Relaxed surfaces of PtPbSe (P213)

Miller indices refer to the conventional cell with roughly a = 6.4 Å. A slab's termination, or an adsorbate's site, needn't be the most stable one. Unless it was free, the lattice is the bulk crystal's, which may come from another functional.

A (210) slab (16 Pb, 16 Pt and 16 Se atoms), relaxed in r2SCAN:
48
Lattice="6.4329 0 0 0 14.3844 0 0 0 25.8478" pbc="T T F"
Pb 5.466 0.305 7.934
Se 5.905 10.976 8.056
Se 1.94 13.474 8.089
Pb 3.701 3.478 8.317
Se 4.227 7.508 8.333
Pt 3.754 11.935 8.398
Pt 6.399 8.634 8.657
Se 0.153 2.95 8.826
Pb 2.487 9.632 9.037
Pb 1.024 6.219 9.193
Pt 3.122 0.803 9.311
Pt 0.111 12.834 9.778
Pt 3.496 5.694 10.016
Pb 4.133 12.561 11.108
Se 4.075 1.83 11.244
Se 5.682 5.38 11.16
Pb 5.53 8.99 11.277
Pt 6.369 2.937 11.38
Pb 0.868 0.376 11.58
Pt 3.084 10.048 11.687
Se 0.804 11.154 11.75
Pb 2.42 3.987 11.837
Se 2.413 7.566 11.922
Pt 3.283 0.103 12.912
Pt 0.066 7.089 12.935
Se 5.63 14.01 13.926
Pb 5.637 3.205 14.011
Se 4.02 10.422 14.098
Pt 6.301 11.529 14.161
Pb 4.085 6.816 14.268
Pt 3.153 4.255 14.468
Se 0.858 5.362 14.604
Pb 2.314 12.587 14.571
Se 2.465 1.812 14.688
Pb 0.917 9.015 14.74
Pt 0.279 1.499 15.832
Pt 3.327 8.742 16.07
Pt 6.339 6.389 16.537
Pb 4.241 0.973 16.655
Pb 5.703 11.945 16.811
Se 3.369 4.242 17.021
Pt 3.182 12.943 17.191
Pt 0.537 9.641 17.45
Pb 0.485 3.714 17.531
Se 1.011 14.068 17.514
Se 5.156 8.103 17.759
Se 2.688 10.601 17.791
Pb 2.249 6.887 17.913

A (100) slab (8 Pb, 8 Pt and 8 Se atoms), relaxed in r2SCAN:
24
Lattice="6.4329 0 0 0 6.4329 0 0 0 25.7456" pbc="T T F"
Pb 2.31 1.158 7.197
Se 0.916 4.246 7.425
Pt 0.016 6.43 8.115
Pt 3.092 3.507 8.542
Se 4.048 5.785 8.648
Pb 5.607 2.468 8.8
Se 2.369 2.198 10.481
Pb 0.876 5.38 10.509
Pt 3.319 6.375 11.136
Pt 0.044 2.942 11.369
Se 5.616 0.649 12.008
Pb 4.017 3.893 12.074
Pb 2.416 0.676 13.671
Se 0.817 3.866 13.737
Pt 6.389 6.159 14.377
Pt 3.114 3.159 14.609
Pb 5.557 2.163 15.236
Se 4.064 5.415 15.265
Pb 0.826 5.684 16.946
Se 2.385 2.569 17.098
Pt 3.341 0.291 17.204
Pt 6.417 3.214 17.63
Se 5.517 1.029 18.32
Pb 4.123 4.374 18.548

A (110) slab (12 Pb, 12 Pt and 12 Se atoms), relaxed in r2SCAN:
36
Lattice="6.4329 0 0 0 9.0975 0 0 0 27.9701" pbc="T T F"
Pb 3.111 0.573 7.492
Se 0.685 8.14 8.085
Pb 5.211 5.639 8.198
Se 1.975 4.695 8.703
Pt 2.92 7.163 8.822
Pt 3.61 2.962 9.077
Se 5.892 2.211 9.216
Pt 0.072 0.03 10.411
Pt 0.074 4.424 10.391
Se 4.25 8.037 10.603
Pb 2.491 1.167 10.811
Pb 0.988 6.756 11.503
Pb 4.166 4.501 11.747
Se 0.924 3.411 12.772
Pt 3.426 6.925 12.812
Pb 5.754 1.103 12.853
Pt 3.277 2.288 13.095
Se 5.771 6.852 13.913
Se 2.554 9.069 14.057
Pt 0.061 4.535 14.875
Pb 2.538 5.721 15.117
Se 4.141 3.412 15.198
Pt 0.209 8.996 15.158
Pb 0.949 2.322 16.223
Pb 4.204 0.068 16.467
Pb 5.707 5.656 17.159
Se 1.033 7.883 17.367
Pt 3.29 2.399 17.579
Pt 3.288 6.793 17.559
Se 2.675 4.612 18.754
Pt 0.393 3.861 18.893
Pt 6.137 8.758 19.148
Se 5.191 2.128 19.268
Pb 1.994 1.184 19.772
Se 3.902 7.78 19.886
Pb 6.328 6.25 20.478

A (211) slab (16 Pb, 16 Pt and 16 Se atoms), relaxed in r2SCAN with the first 16 atoms held:
48
Lattice="9.0975 0 0 0 11.1421 0 0 0 24.3689" pbc="T T F"
Pt 4.549 0.051 10.375
Pt 0.126 0.051 10.593
Pb 3.46 8.801 11.149
Se 1.123 6.029 11.169
Pt 6.823 3.56 11.834
Se 6.823 7.91 11.834
Pb 6.823 10.737 11.834
Se 0 2.315 11.85
Pt 2.148 3.766 11.906
Pb 4.549 5.087 11.889
Pb 3.363 1.373 12.462
Se 1.152 9.744 12.482
Pt 0 7.48 13.001
Pt 4.675 7.48 13.22
Se 5.672 2.315 13.795
Pb 8.008 5.087 13.776
Se 1.065 6.141 7.261
Pb 3.092 9.381 7.36
Pt 0.136 4.055 7.894
Se 4.546 6.561 8.308
Se 5.673 9.901 8.445
Pb 8.278 1.694 8.701
Se 2.336 0.433 9.149
Pt 4.92 4.383 9.138
Pt 2.251 7.39 9.116
Pb 2.408 3.382 9.194
Pt 6.476 7.705 9.368
Pb 8.999 8.755 9.427
Pb 7.709 5.255 9.774
Se 5.784 2.239 9.864
Se 2.306 4.197 14.437
Pb 2.26 6.984 14.353
Pt 2.319 11.138 14.511
Pt 6.662 0.018 14.579
Se 4.519 9.711 14.553
Pb 9.059 1.401 14.653
Pt 5.056 4.11 15.221
Pb 8.092 8.86 15.163
Se 5.342 6.496 15.624
Pt 0.207 3.82 15.828
Pt 7.652 6.395 16.279
Pb 3.509 1.849 16.353
Pt 1.258 7.841 16.698
Se 1.536 10.277 16.771
Se 6.048 0.541 16.977
Pb 6.903 3.38 17.185
Pb 3.974 8.844 17.275
Se 0.597 5.677 17.475
